Relaxed structures: F-43m GaSb(100) on P-3m1 ZrS2(0001)

6 cells of GaSb(100) on 10 of ZrS2(0001), with [010] along [1-100]; the film is strained by +4.3% and +0.3% in the plane and −2.1% along its normal. The learned potential PET-MAD placed the film on the substrate, for up to three pairs of terminations. DFT then relaxed up to 6 Å on each side of the interface, with the rest of the substrate held and the rest of the film rigid, and the same atoms of each slab alone.

The strained slab of F-43m GaSb(100) alone (48 Ga and 48 Sb atoms), relaxed in r2SCAN+rVV10:
96
Lattice="0 6.3703 0 -18.3894 0 0 0 0 34.56" pbc="T T F"
Ga -15.96 2.213 6.584
Ga -9.833 2.21 6.583
Ga -3.7 2.213 6.582
Sb -17.707 0.413 6.676
Sb -11.58 0.41 6.677
Sb -5.447 0.413 6.676
Sb -14.214 4.014 6.677
Sb -8.087 4.01 6.677
Sb -1.954 4.013 6.676
Ga -12.9 2.209 8.288
Ga -6.769 2.209 8.289
Ga -0.64 2.21 8.288
Ga -15.964 5.395 8.283
Ga -9.835 5.394 8.283
Ga -3.704 5.395 8.283
Sb -14.434 0.616 9.809
Sb -8.305 0.615 9.809
Sb -2.174 0.616 9.809
Sb -17.493 3.802 9.809
Sb -11.365 3.801 9.809
Sb -5.234 3.801 9.809
Ga -15.964 2.208 11.301
Ga -9.834 2.208 11.301
Ga -3.704 2.208 11.301
Ga -12.899 5.394 11.301
Ga -6.769 5.394 11.301
Ga -0.639 5.394 11.301
Sb -17.496 0.616 12.797
Sb -11.366 0.616 12.797
Sb -5.237 0.616 12.797
Sb -14.431 3.801 12.797
Sb -8.302 3.801 12.797
Sb -2.172 3.801 12.797
Ga -12.899 2.208 14.293
Ga -6.769 2.208 14.293
Ga -0.639 2.208 14.293
Ga -15.964 5.394 14.293
Ga -9.834 5.394 14.293
Ga -3.704 5.394 14.293
Sb -14.431 0.616 15.789
Sb -8.302 0.616 15.789
Sb -2.172 0.616 15.789
Sb -17.496 3.801 15.789
Sb -11.366 3.801 15.789
Sb -5.237 3.801 15.789
Ga -15.964 2.208 17.285
Ga -9.834 2.208 17.285
Ga -3.704 2.208 17.285
Ga -12.899 5.394 17.285
Ga -6.769 5.394 17.285
Ga -0.639 5.394 17.285
Sb -17.496 0.616 18.781
Sb -11.366 0.616 18.781
Sb -5.237 0.616 18.781
Sb -14.431 3.801 18.781
Sb -8.302 3.801 18.781
Sb -2.172 3.801 18.781
Ga -12.899 2.208 20.278
Ga -6.769 2.208 20.278
Ga -0.639 2.208 20.278
Ga -15.964 5.394 20.278
Ga -9.834 5.394 20.278
Ga -3.704 5.394 20.278
Sb -14.431 0.616 21.774
Sb -8.302 0.616 21.774
Sb -2.172 0.616 21.774
Sb -17.496 3.801 21.774
Sb -11.366 3.801 21.774
Sb -5.237 3.801 21.774
Ga -15.964 2.208 23.27
Ga -9.834 2.208 23.27
Ga -3.704 2.208 23.27
Ga -12.899 5.394 23.27
Ga -6.769 5.394 23.27
Ga -0.639 5.394 23.27
Sb -17.503 0.615 24.754
Sb -11.374 0.615 24.754
Sb -5.244 0.615 24.754
Sb -14.429 3.809 24.755
Sb -8.299 3.809 24.755
Sb -2.169 3.809 24.755
Ga -12.902 2.209 26.3
Ga -6.772 2.209 26.3
Ga -0.642 2.209 26.3
Ga -15.968 5.395 26.294
Ga -9.838 5.395 26.294
Ga -3.708 5.395 26.294
Sb -14.648 0.82 27.873
Sb -8.518 0.82 27.873
Sb -2.388 0.82 27.873
Sb -17.28 3.597 27.875
Sb -11.15 3.597 27.875
Sb -5.021 3.597 27.875
Ga -12.901 5.392 27.95
Ga -6.771 5.392 27.95
Ga -0.641 5.392 27.95

The interface (48 Ga, 80 S, 48 Sb and 40 Zr atoms), relaxed in r2SCAN+rVV10:
216
Lattice="0 6.3703 0 -18.3894 0 0 0 0 61.44" pbc="T T F"
S -16.552 1.054 6.75
S -12.874 1.054 6.75
S -9.196 1.054 6.75
S -5.518 1.054 6.75
S -1.84 1.054 6.75
S -14.713 4.239 6.75
S -11.035 4.239 6.75
S -7.357 4.239 6.75
S -3.679 4.239 6.75
S -0.001 4.239 6.75
Zr -16.554 3.173 8.188
Zr -12.876 3.173 8.188
Zr -9.198 3.173 8.188
Zr -5.521 3.173 8.188
Zr -1.843 3.173 8.188
Zr -14.715 6.358 8.188
Zr -11.037 6.358 8.188
Zr -7.359 6.358 8.188
Zr -3.682 6.358 8.188
Zr -0.004 6.358 8.188
S -14.712 2.119 9.622
S -11.034 2.119 9.622
S -7.356 2.119 9.622
S -3.678 2.119 9.622
S 0 2.119 9.622
S -16.55 5.305 9.622
S -12.873 5.305 9.622
S -9.195 5.305 9.622
S -5.517 5.305 9.622
S -1.839 5.305 9.622
S -16.55 1.062 12.544
S -12.873 1.062 12.544
S -9.195 1.062 12.544
S -5.517 1.062 12.544
S -1.839 1.062 12.544
S -14.711 4.247 12.544
S -11.034 4.247 12.544
S -7.356 4.247 12.544
S -3.678 4.247 12.544
S 0 4.247 12.544
Zr -14.711 0 13.984
Zr -11.034 0 13.984
Zr -7.356 0 13.984
Zr -3.678 0 13.984
Zr 0 0 13.984
Zr -16.55 3.185 13.984
Zr -12.873 3.185 13.984
Zr -9.195 3.185 13.984
Zr -5.517 3.185 13.984
Zr -1.839 3.185 13.984
S -14.711 2.123 15.425
S -11.034 2.123 15.425
S -7.356 2.123 15.425
S -3.678 2.123 15.425
S 0 2.123 15.425
S -16.55 5.309 15.425
S -12.873 5.309 15.425
S -9.195 5.309 15.425
S -5.517 5.309 15.425
S -1.839 5.309 15.425
S -16.55 1.062 18.4
S -12.873 1.062 18.4
S -9.195 1.062 18.4
S -5.517 1.062 18.4
S -1.839 1.062 18.4
S -14.711 4.247 18.4
S -11.034 4.247 18.4
S -7.356 4.247 18.4
S -3.678 4.247 18.4
S 0 4.247 18.4
Zr -14.711 0 19.841
Zr -11.034 0 19.841
Zr -7.356 0 19.841
Zr -3.678 0 19.841
Zr 0 0 19.841
Zr -16.55 3.185 19.841
Zr -12.873 3.185 19.841
Zr -9.195 3.185 19.841
Zr -5.517 3.185 19.841
Zr -1.839 3.185 19.841
S -14.711 2.123 21.282
S -11.034 2.123 21.282
S -7.356 2.123 21.282
S -3.678 2.123 21.282
S 0 2.123 21.282
S -16.55 5.309 21.282
S -12.873 5.309 21.282
S -9.195 5.309 21.282
S -5.517 5.309 21.282
S -1.839 5.309 21.282
S -16.569 1.034 24.259
S -12.878 1.043 24.27
S -9.206 1.031 24.266
S -5.523 1.039 24.282
S -1.855 1.032 24.274
S -14.71 4.211 24.267
S -11.052 4.21 24.275
S -7.354 4.212 24.277
S -3.699 4.217 24.285
S -0.013 4.213 24.266
Zr -9.202 3.146 25.703
Zr -16.552 3.152 25.706
Zr -12.884 3.154 25.745
Zr -5.528 3.153 25.749
Zr -1.849 3.16 25.709
Zr -14.72 6.337 25.672
Zr -11.05 6.335 25.697
Zr -7.356 6.34 25.694
Zr -3.682 6.337 25.716
Zr -0.009 6.335 25.699
S -16.56 5.278 27.143
S -9.206 5.275 27.142
S -14.731 2.081 27.155
S -11.033 2.082 27.172
S -7.38 2.084 27.168
S -3.676 2.088 27.171
S -0.003 2.088 27.156
S -12.889 5.288 27.165
S -5.533 5.287 27.177
S -1.845 5.279 27.168
Sb -9.297 0.242 30.179
Sb -15.314 0.301 30.164
Sb -1.852 1.471 30.209
Ga -3.679 2.043 31.861
Ga -15.889 2.062 31.919
Ga -9.72 2.075 31.902
Ga -1.347 5.995 31.897
Ga -13.567 6.07 31.898
Ga -7.472 6.068 31.85
Sb -2.566 4.052 33.248
Sb -17.821 0.846 33.299
Sb -11.697 0.926 33.311
Sb -5.569 0.853 33.3
Sb -14.685 4.026 33.254
Sb -8.547 4.034 33.251
Ga -13.237 2.451 34.835
Ga -7.091 2.452 34.817
Ga -0.975 2.459 34.774
Ga -16.285 5.599 34.776
Ga -10.176 5.602 34.76
Ga -4.045 5.611 34.81
Sb -14.763 0.846 36.295
Sb -8.633 0.846 36.295
Sb -2.504 0.846 36.295
Sb -17.828 4.031 36.295
Sb -11.698 4.031 36.295
Sb -5.569 4.031 36.295
Ga -16.296 2.438 37.792
Ga -10.166 2.438 37.792
Ga -4.036 2.438 37.792
Ga -13.231 5.623 37.792
Ga -7.101 5.623 37.792
Ga -0.971 5.623 37.792
Sb -17.828 0.846 39.288
Sb -11.698 0.846 39.288
Sb -5.569 0.846 39.288
Sb -14.763 4.031 39.288
Sb -8.633 4.031 39.288
Sb -2.504 4.031 39.288
Ga -13.231 2.438 40.784
Ga -7.101 2.438 40.784
Ga -0.971 2.438 40.784
Ga -16.296 5.623 40.784
Ga -10.166 5.623 40.784
Ga -4.036 5.623 40.784
Sb -14.763 0.846 42.28
Sb -8.633 0.846 42.28
Sb -2.504 0.846 42.28
Sb -17.828 4.031 42.28
Sb -11.698 4.031 42.28
Sb -5.569 4.031 42.28
Ga -16.296 2.438 43.776
Ga -10.166 2.438 43.776
Ga -4.036 2.438 43.776
Ga -13.231 5.623 43.776
Ga -7.101 5.623 43.776
Ga -0.971 5.623 43.776
Sb -17.828 0.846 45.272
Sb -11.698 0.846 45.272
Sb -5.569 0.846 45.272
Sb -14.763 4.031 45.272
Sb -8.633 4.031 45.272
Sb -2.504 4.031 45.272
Ga -13.231 2.438 46.768
Ga -7.101 2.438 46.768
Ga -0.971 2.438 46.768
Ga -16.296 5.623 46.768
Ga -10.166 5.623 46.768
Ga -4.036 5.623 46.768
Sb -14.763 0.846 48.264
Sb -8.633 0.846 48.264
Sb -2.504 0.846 48.264
Sb -17.828 4.031 48.264
Sb -11.698 4.031 48.264
Sb -5.569 4.031 48.264
Ga -16.288 2.414 49.763
Ga -10.158 2.414 49.763
Ga -4.028 2.414 49.763
Ga -13.239 5.645 49.768
Ga -7.109 5.645 49.768
Ga -0.979 5.645 49.768
Sb -17.83 0.85 51.303
Sb -11.7 0.85 51.303
Sb -5.57 0.85 51.303
Sb -14.766 4.03 51.252
Sb -8.636 4.03 51.252
Sb -2.507 4.03 51.252
Ga -12.823 2.864 52.649
Ga -6.693 2.864 52.649
Ga -0.563 2.864 52.649
Ga -16.718 5.185 52.641
Ga -10.588 5.185 52.641
Ga -4.458 5.185 52.641
Sb -17.858 4.057 54.619
Sb -11.729 4.057 54.619
Sb -5.599 4.057 54.619

The strained slab of F-43m GaSb(100) alone (48 Ga and 48 Sb atoms), relaxed in r2SCAN+rVV10:
96
Lattice="0 6.3703 0 -18.3894 0 0 0 0 38.4" pbc="T T F"
Sb -9.191 0.239 7.048
Sb -3.161 0.158 7.127
Sb -14.234 1.333 7.073
Ga -15.969 1.968 8.79
Ga -9.782 1.978 8.81
Ga -3.682 1.995 8.807
Ga -13.652 5.935 8.81
Ga -1.352 5.948 8.79
Ga -7.479 5.981 8.795
Sb -17.862 0.776 10.233
Sb -11.725 0.776 10.203
Sb -5.624 0.835 10.237
Sb -8.594 3.941 10.168
Sb -2.468 3.931 10.168
Sb -14.863 3.986 10.17
Ga -13.274 2.377 11.691
Ga -1.002 2.371 11.743
Ga -16.346 5.531 11.739
Ga -10.199 5.523 11.69
Ga -4.084 5.518 11.679
Ga -7.151 2.375 11.759
Sb -14.804 0.765 13.219
Sb -8.674 0.765 13.219
Sb -2.544 0.765 13.219
Sb -17.869 3.95 13.219
Sb -11.739 3.95 13.219
Sb -5.609 3.95 13.219
Ga -16.336 2.358 14.715
Ga -10.207 2.358 14.715
Ga -4.077 2.358 14.715
Ga -13.272 5.543 14.715
Ga -7.142 5.543 14.715
Ga -1.012 5.543 14.715
Sb -17.869 0.765 16.211
Sb -11.739 0.765 16.211
Sb -5.609 0.765 16.211
Sb -14.804 3.95 16.211
Sb -8.674 3.95 16.211
Sb -2.544 3.95 16.211
Ga -13.272 2.358 17.707
Ga -7.142 2.358 17.707
Ga -1.012 2.358 17.707
Ga -16.336 5.543 17.707
Ga -10.207 5.543 17.707
Ga -4.077 5.543 17.707
Sb -14.804 0.765 19.203
Sb -8.674 0.765 19.203
Sb -2.544 0.765 19.203
Sb -17.869 3.95 19.203
Sb -11.739 3.95 19.203
Sb -5.609 3.95 19.203
Ga -16.336 2.358 20.699
Ga -10.207 2.358 20.699
Ga -4.077 2.358 20.699
Ga -13.272 5.543 20.699
Ga -7.142 5.543 20.699
Ga -1.012 5.543 20.699
Sb -17.869 0.765 22.195
Sb -11.739 0.765 22.195
Sb -5.609 0.765 22.195
Sb -14.804 3.95 22.195
Sb -8.674 3.95 22.195
Sb -2.544 3.95 22.195
Ga -13.272 2.358 23.691
Ga -7.142 2.358 23.691
Ga -1.012 2.358 23.691
Ga -16.336 5.543 23.691
Ga -10.207 5.543 23.691
Ga -4.077 5.543 23.691
Sb -14.804 0.765 25.187
Sb -8.674 0.765 25.187
Sb -2.544 0.765 25.187
Sb -17.869 3.95 25.187
Sb -11.739 3.95 25.187
Sb -5.609 3.95 25.187
Ga -16.328 2.333 26.686
Ga -10.198 2.333 26.686
Ga -4.069 2.333 26.686
Ga -13.28 5.564 26.691
Ga -7.15 5.564 26.691
Ga -1.02 5.564 26.691
Sb -17.87 0.769 28.226
Sb -11.74 0.769 28.226
Sb -5.611 0.769 28.226
Sb -14.807 3.949 28.175
Sb -8.677 3.949 28.175
Sb -2.547 3.949 28.175
Ga -12.863 2.784 29.572
Ga -6.734 2.784 29.572
Ga -0.604 2.784 29.572
Ga -16.759 5.104 29.564
Ga -10.629 5.104 29.564
Ga -4.499 5.104 29.564
Sb -17.899 3.977 31.542
Sb -11.769 3.977 31.542
Sb -5.639 3.977 31.542
